Relaxed crystal structures

PrCuIn (P-62m), relaxed in r2SCAN:
{"group": "P-62m", "cell": {"a": 7.536, "c": 4.181}, "sites": [["Pr", "3f", 0.4145, 0, 0], ["Cu", "1a", 0, 0, 0], ["Cu", "2d", "1/3", "2/3", 0.5], ["In", "3g", 0.7559, 0, 0.5]]}

CuAuAl4 (P4/mmm), relaxed in r2SCAN:
{"group": "P4/mmm", "cell": {"a": 4.132, "c": 5.95}, "sites": [["Cu", "1a", 0, 0, 0], ["Au", "1d", 0.5, 0.5, 0.5], ["Al", "4i", 0, 0.5, 0.2337]]}

PtCu5Zn3 (Imm2), relaxed in r2SCAN:
{"group": "Imm2", "cell": {"a": 7.886, "b": 3.671, "c": 7.82}, "sites": [["Pt", "2a", 0, 0, 0], ["Cu", "4c", 0.3376, 0, 0.0031], ["Zn", "2a", 0, 0, 0.3367], ["Zn", "4c", 0.331, 0, 0.3333], ["Cu", "2a", 0, 0, 0.6612], ["Cu", "4c", 0.3285, 0, 0.6723]]}

SrCuZnAl3 (P-6m2), relaxed in PBEsol:
{"group": "P-6m2", "cell": {"a": 5.554, "c": 4.12}, "sites": [["Sr", "1a", 0, 0, 0], ["Cu", "1c", "1/3", "2/3", 0], ["Zn", "1e", "2/3", "1/3", 0], ["Al", "3k", 0.4969, 0.5031, 0.5]]}

SrCu2Al2Si (Cmmm), relaxed in PBEsol:
{"group": "Cmmm", "cell": {"a": 5.441, "b": 9.388, "c": 3.981}, "sites": [["Sr", "2a", 0, 0, 0], ["Cu", "4i", 0, 0.3366, 0], ["Si", "2c", 0.5, 0, 0.5], ["Al", "4f", 0.25, 0.25, 0.5]]}

CaCuZnAl3 (P-6m2), relaxed in r2SCAN:
{"group": "P-6m2", "cell": {"a": 5.455, "c": 4.105}, "sites": [["Ca", "1a", 0, 0, 0], ["Cu", "1c", "1/3", "2/3", 0], ["Zn", "1e", "2/3", "1/3", 0], ["Al", "3k", 0.4973, 0.5027, 0.5]]}

AcCu2Al3 (P6/mmm), relaxed in r2SCAN:
{"group": "P6/mmm", "cell": {"a": 5.561, "c": 4.152}, "sites": [["Ac", "1a", 0, 0, 0], ["Cu", "2c", "1/3", "2/3", 0], ["Al", "3g", 0.5, 0, 0.5]]}

Cu7AuAl16 (Fm-3m), relaxed in r2SCAN:
{"group": "Fm-3m", "cell": {"a": 11.546}, "sites": [["Au", "4a", 0, 0, 0], ["Cu", "4b", 0.5, 0.5, 0.5], ["Cu", "24d", 0, 0.25, 0.25], ["Al", "32f", 0.1291, 0.1291, 0.1291], ["Al", "32f", 0.3755, 0.3755, 0.3755]]}

Li4IrCu (P6/mmm), relaxed in r2SCAN:
{"group": "P6/mmm", "cell": {"a": 4.24, "c": 4.999}, "sites": [["Cu", "1a", 0, 0, 0], ["Ir", "1b", 0, 0, 0.5], ["Li", "4h", "1/3", "2/3", 0.2635]]}

MgCuGe (F-43m), relaxed in PBEsol:
{"group": "F-43m", "cell": {"a": 5.864}, "sites": [["Ge", "4a", 0, 0, 0], ["Mg", "4b", 0.5, 0.5, 0.5], ["Cu", "4c", 0.25, 0.25, 0.25]]}
